Relaxed structures from a DFT study of Y in place of Al at the 180° domain wall on (10-10) in wurtzite AlN

They can include metastable forms and reference structures, such as a clean host or a free molecule. Learned potentials proposed many of the starting structures, and made any amorphous part.

The defect with the wall at one place (Al107N108Y), relaxed in r2SCAN+rVV10:
216
Lattice="9.8285 0 0 0 9.4973 0 -0.001 1.5844 24.7418" pbc="T T T"
N 2.677 2.286 0.952
Al 4.604 2.286 0.959
N 7.589 2.286 0.95
Al 9.518 2.286 0.954
N 2.677 5.454 0.952
Al 4.604 5.454 0.959
N 7.589 5.453 0.95
Al 9.517 5.454 0.955
N 2.677 8.618 0.953
Al 4.604 8.618 0.96
N 7.59 8.618 0.952
Al 9.518 8.618 0.958
N 0.234 0.704 1.841
Al 2.129 0.704 1.834
N 5.148 0.704 1.847
Al 7.043 0.704 1.834
N 0.235 3.87 1.834
Al 2.13 3.87 1.831
N 5.148 3.87 1.843
Al 7.042 3.87 1.831
N 0.234 7.035 1.842
Al 2.129 7.035 1.835
N 5.148 7.035 1.847
Al 7.043 7.036 1.835
N 2.684 0.705 3.666
Al 4.584 0.704 3.673
N 7.598 0.705 3.666
Al 9.498 0.706 3.666
N 2.686 3.87 3.66
Al 4.584 3.87 3.669
N 7.597 3.87 3.661
Al 9.496 3.87 3.655
N 2.684 7.035 3.667
Al 4.584 7.035 3.673
N 7.598 7.035 3.667
Al 9.498 7.034 3.666
N 0.227 2.295 4.56
Al 2.13 2.291 4.57
N 5.141 2.289 4.576
Al 7.042 2.289 4.572
N 0.227 5.445 4.56
Al 2.13 5.449 4.57
N 5.14 5.451 4.576
Al 7.042 5.451 4.572
N 0.227 8.619 4.564
Al 2.129 8.619 4.573
N 5.14 8.619 4.579
Al 7.043 8.619 4.574
N 2.686 2.294 6.395
Al 4.585 2.291 6.402
N 7.592 2.293 6.399
Al 9.494 2.302 6.378
N 2.686 5.446 6.395
Al 4.585 5.449 6.402
N 7.592 5.447 6.399
Al 9.494 5.438 6.379
N 2.679 8.619 6.404
Al 4.582 8.619 6.405
N 7.598 8.619 6.401
Al 9.502 8.619 6.387
N 0.223 0.73 7.258
Al 2.124 0.715 7.3
N 5.141 0.707 7.311
Al 7.04 0.706 7.306
N 0.223 3.87 7.315
Al 2.128 3.87 7.314
N 5.137 3.87 7.323
Al 7.039 3.87 7.319
N 0.223 7.01 7.258
Al 2.124 7.025 7.3
N 5.141 7.033 7.311
Al 7.04 7.034 7.306
N 2.694 0.735 9.123
Al 4.582 0.723 9.135
N 7.586 0.701 9.141
Al 9.498 0.721 9.069
N 2.674 3.87 9.145
N 7.599 3.87 9.148
Al 9.5 3.87 9.148
N 2.694 7.006 9.123
Al 4.582 7.017 9.135
N 7.586 7.04 9.141
Al 9.498 7.02 9.069
Al 4.58 3.87 9.151
N 0.305 8.619 9.777
Al 2.169 8.619 9.974
N 5.073 8.619 10.05
Al 6.974 8.619 10.039
N 0.212 2.276 10.069
Al 2.119 2.29 10.06
N 5.143 2.291 10.067
Al 7.042 2.287 10.057
N 5.143 5.449 10.067
N 0.212 5.464 10.069
Al 2.119 5.451 10.06
Al 7.042 5.453 10.057
N 2.7 2.316 11.882
Al 4.579 2.309 11.9
N 7.584 2.279 11.895
Al 9.489 2.33 11.926
N 2.7 5.425 11.881
Al 4.579 5.431 11.9
Al 9.489 5.411 11.926
N 7.584 5.462 11.895
N 2.589 8.619 11.895
Al 4.546 8.619 11.905
N 7.388 8.619 11.891
Y 9.608 8.619 11.904
N 0.202 3.87 12.81
Al 2.126 3.87 12.793
N 5.14 3.87 12.808
Al 7.058 3.87 12.796
Al 2.204 6.97 12.847
N 5.043 7.023 12.822
Al 6.969 7.023 12.794
N 5.043 10.215 12.822
Al 6.969 10.216 12.794
Al 2.204 10.268 12.847
N 0.307 0.934 12.943
N 0.307 6.807 12.943
Al 0.31 3.871 14.722
N 2.241 3.871 14.707
Al 5.245 3.871 14.718
N 7.173 3.871 14.702
Al 5.201 7.031 14.735
N 7.135 7.032 14.695
Al 5.201 10.208 14.735
N 7.135 10.207 14.695
Al 0.373 6.99 14.782
N 2.302 7.035 14.758
Al 0.373 10.248 14.782
N 2.302 10.204 14.758
Al 2.807 2.306 15.621
N 4.697 2.303 15.623
Al 7.707 2.284 15.596
Al 2.806 5.436 15.622
N 4.697 5.438 15.623
Al 7.707 5.457 15.596
Al 2.817 8.619 15.635
N 4.703 8.619 15.629
Al 7.705 8.619 15.575
N 9.615 8.619 15.597
N 9.602 2.305 15.654
N 9.602 5.436 15.654
N 2.242 2.294 17.449
Al 5.258 2.291 17.448
N 7.154 2.288 17.433
N 2.242 5.447 17.449
Al 5.258 5.45 17.448
N 7.154 5.453 17.434
Al 0.336 8.619 17.444
Al 5.266 8.619 17.447
N 7.166 8.619 17.423
Al 0.339 2.298 17.464
Al 0.339 5.443 17.465
N 2.236 8.619 17.451
Al 7.707 3.871 18.346
N 4.699 7.037 18.349
Al 7.711 7.036 18.34
N 4.699 10.202 18.348
Al 7.711 10.203 18.34
Al 2.798 3.871 18.361
N 4.699 3.871 18.356
N 9.608 3.871 18.372
Al 2.795 7.035 18.352
N 9.612 7.037 18.352
Al 2.795 10.204 18.352
N 9.612 10.202 18.351
Al 0.336 3.871 20.189
N 2.239 3.871 20.183
Al 5.252 3.871 20.181
N 7.152 3.871 20.174
Al 0.336 7.038 20.178
N 2.239 7.036 20.177
Al 5.251 7.037 20.176
N 7.154 7.037 20.169
Al 0.336 10.202 20.178
N 2.239 10.203 20.177
Al 5.251 10.203 20.175
N 7.154 10.202 20.169
Al 2.797 2.287 21.083
N 4.696 2.287 21.085
Al 7.71 2.287 21.077
N 9.609 2.285 21.087
Al 2.797 5.455 21.083
N 4.696 5.455 21.085
Al 7.71 5.455 21.077
N 9.609 5.456 21.087
Al 2.796 8.62 21.079
N 4.696 8.62 21.083
Al 7.71 8.62 21.075
N 9.61 8.62 21.084
Al 0.336 2.287 22.916
N 2.232 2.287 22.907
Al 5.251 2.287 22.916
N 7.146 2.287 22.903
Al 0.336 5.455 22.916
N 2.232 5.455 22.907
Al 5.251 5.455 22.916
N 7.146 5.455 22.903
Al 0.337 8.62 22.914
N 2.232 8.62 22.905
Al 5.251 8.62 22.914
N 7.146 8.62 22.902
Al 2.777 3.871 23.791
N 4.705 3.871 23.797
Al 7.69 3.871 23.788
N 9.617 3.871 23.795
Al 2.777 7.038 23.791
N 4.705 7.038 23.797
Al 7.69 7.038 23.788
N 9.617 7.038 23.795
Al 2.777 10.202 23.792
N 4.705 10.202 23.799
Al 7.69 10.202 23.79
N 9.618 10.202 23.797

The defect with the wall at one place (Al107N108Y), relaxed in r2SCAN+rVV10:
216
Lattice="9.8285 0 0 0 9.4973 0 -0.001 1.5844 24.7418" pbc="T T T"
N 2.678 2.286 0.951
Al 4.605 2.286 0.958
N 7.59 2.286 0.951
Al 9.518 2.286 0.955
N 2.678 5.454 0.951
Al 4.605 5.453 0.958
N 7.59 5.453 0.951
Al 9.518 5.454 0.955
N 2.678 8.618 0.953
Al 4.605 8.618 0.96
N 7.59 8.618 0.953
Al 9.518 8.618 0.958
N 0.235 0.704 1.841
Al 2.131 0.704 1.834
N 5.149 0.704 1.846
Al 7.044 0.704 1.835
N 0.236 3.87 1.835
Al 2.131 3.87 1.83
N 5.149 3.87 1.843
Al 7.043 3.87 1.832
N 0.235 7.035 1.842
Al 2.131 7.035 1.835
N 5.149 7.035 1.847
Al 7.044 7.035 1.836
N 2.687 0.705 3.666
Al 4.586 0.704 3.673
N 7.6 0.705 3.667
Al 9.501 0.706 3.667
N 2.688 3.87 3.659
Al 4.586 3.87 3.668
N 7.599 3.87 3.662
Al 9.499 3.87 3.655
N 2.687 7.035 3.667
Al 4.586 7.035 3.673
N 7.6 7.035 3.668
Al 9.501 7.034 3.667
N 0.229 2.295 4.561
Al 2.133 2.291 4.57
N 5.143 2.288 4.576
Al 7.045 2.289 4.573
N 0.229 5.445 4.561
Al 2.133 5.449 4.57
N 5.143 5.451 4.576
Al 7.045 5.451 4.573
N 0.23 8.618 4.565
Al 2.132 8.618 4.574
N 5.143 8.618 4.58
Al 7.046 8.618 4.576
N 2.69 2.295 6.395
Al 4.589 2.291 6.402
N 7.596 2.293 6.401
Al 9.498 2.303 6.379
N 2.69 5.445 6.395
Al 4.589 5.449 6.402
N 7.596 5.447 6.401
Al 9.498 5.437 6.379
N 2.683 8.619 6.404
Al 4.586 8.619 6.406
N 7.602 8.619 6.403
Al 9.506 8.619 6.388
N 0.227 0.731 7.258
Al 2.128 0.716 7.3
N 5.146 0.707 7.311
Al 7.044 0.706 7.309
N 0.227 3.87 7.317
Al 2.132 3.87 7.315
N 5.142 3.87 7.324
Al 7.044 3.87 7.322
N 0.227 7.009 7.258
Al 2.128 7.024 7.3
N 5.146 7.033 7.311
Al 7.044 7.034 7.309
N 2.7 0.736 9.123
Al 4.587 0.724 9.134
N 7.591 0.701 9.144
Al 9.502 0.721 9.068
N 2.679 3.87 9.146
N 2.7 7.005 9.123
Al 4.587 7.016 9.134
N 7.591 7.04 9.144
Al 9.502 7.019 9.068
Al 4.585 3.87 9.151
N 7.604 3.87 9.152
Al 9.504 3.87 9.15
N 0.315 8.619 9.77
Al 2.179 8.619 9.975
N 5.077 8.619 10.049
Al 6.979 8.619 10.047
N 0.218 2.275 10.073
Al 2.128 2.29 10.065
N 5.149 2.291 10.068
Al 7.05 2.287 10.067
N 5.149 5.449 10.068
N 0.218 5.465 10.073
Al 2.128 5.451 10.065
Al 7.05 5.453 10.067
N 2.7 2.312 11.886
Al 4.587 2.305 11.895
N 7.587 2.282 11.904
Al 9.498 2.331 11.927
N 2.7 5.428 11.886
Al 4.587 5.436 11.895
Al 9.498 5.41 11.927
N 7.587 5.459 11.904
N 2.587 8.619 11.896
Al 4.561 8.619 11.901
N 7.392 8.619 11.897
Y 9.616 8.619 11.889
N 0.222 3.87 12.835
Al 2.119 3.87 12.815
N 5.145 3.87 12.827
Al 7.039 3.87 12.821
N 5.075 7.023 12.832
Al 6.973 7.024 12.824
N 5.075 10.215 12.832
Al 6.973 10.214 12.824
Al 2.175 6.969 12.86
Al 2.175 10.269 12.86
N 0.311 0.929 12.97
N 0.311 6.811 12.97
N 7.605 3.871 14.648
N 7.594 7.031 14.644
N 7.594 10.207 14.644
N 2.68 3.87 14.652
Al 4.581 3.87 14.661
Al 9.503 3.87 14.678
N 2.701 7.031 14.691
Al 4.583 7.032 14.685
Al 9.498 6.987 14.717
N 2.702 10.208 14.691
Al 4.583 10.206 14.685
Al 9.498 10.252 14.717
Al 7.058 2.294 15.546
Al 7.058 5.447 15.547
Al 7.067 8.619 15.54
N 0.207 2.314 15.612
Al 2.135 2.295 15.565
N 5.134 2.295 15.555
N 0.207 5.427 15.612
Al 2.135 5.446 15.566
N 5.134 5.446 15.555
N 0.205 8.619 15.552
Al 2.139 8.619 15.552
N 5.142 8.619 15.552
N 7.169 8.619 17.448
Al 0.323 2.298 17.494
N 2.252 2.292 17.47
Al 5.233 2.29 17.462
N 7.161 2.289 17.453
Al 0.323 5.443 17.494
N 2.252 5.45 17.47
Al 5.233 5.452 17.462
N 7.161 5.452 17.453
Al 0.314 8.619 17.466
N 2.241 8.619 17.457
Al 5.24 8.619 17.458
Al 7.706 3.871 18.343
Al 2.795 7.038 18.34
N 4.691 7.039 18.346
Al 7.708 7.035 18.338
Al 2.795 10.201 18.34
N 4.691 10.2 18.346
Al 7.708 10.204 18.337
Al 2.799 3.871 18.351
N 4.693 3.871 18.354
N 9.599 3.871 18.381
N 9.603 7.037 18.358
N 9.603 10.202 18.358
Al 0.337 3.871 20.196
N 2.238 3.871 20.181
Al 5.251 3.871 20.182
N 7.15 3.871 20.175
Al 0.337 7.038 20.184
N 2.238 7.038 20.174
Al 5.25 7.037 20.177
N 7.151 7.037 20.17
Al 0.337 10.201 20.184
N 2.238 10.202 20.173
Al 5.25 10.202 20.177
N 7.151 10.202 20.169
Al 2.794 2.286 21.078
N 4.694 2.286 21.082
Al 7.707 2.287 21.076
N 9.608 2.285 21.089
Al 2.794 5.455 21.078
N 4.694 5.455 21.082
Al 7.707 5.455 21.076
N 9.608 5.457 21.089
Al 2.794 8.62 21.077
N 4.694 8.62 21.081
Al 7.707 8.62 21.074
N 9.607 8.62 21.086
Al 0.336 2.286 22.918
N 2.231 2.287 22.906
Al 5.25 2.287 22.915
N 7.145 2.287 22.904
Al 0.336 5.455 22.918
N 2.231 5.455 22.906
Al 5.25 5.455 22.914
N 7.145 5.454 22.904
Al 0.336 8.62 22.916
N 2.231 8.62 22.904
Al 5.25 8.62 22.914
N 7.145 8.62 22.902
Al 2.777 3.871 23.79
N 4.704 3.871 23.796
Al 7.689 3.871 23.788
N 9.617 3.87 23.795
Al 2.777 7.038 23.79
N 4.704 7.037 23.796
Al 7.689 7.038 23.789
N 9.617 7.038 23.796
Al 2.777 10.202 23.791
N 4.704 10.202 23.797
Al 7.689 10.202 23.79
N 9.617 10.202 23.798
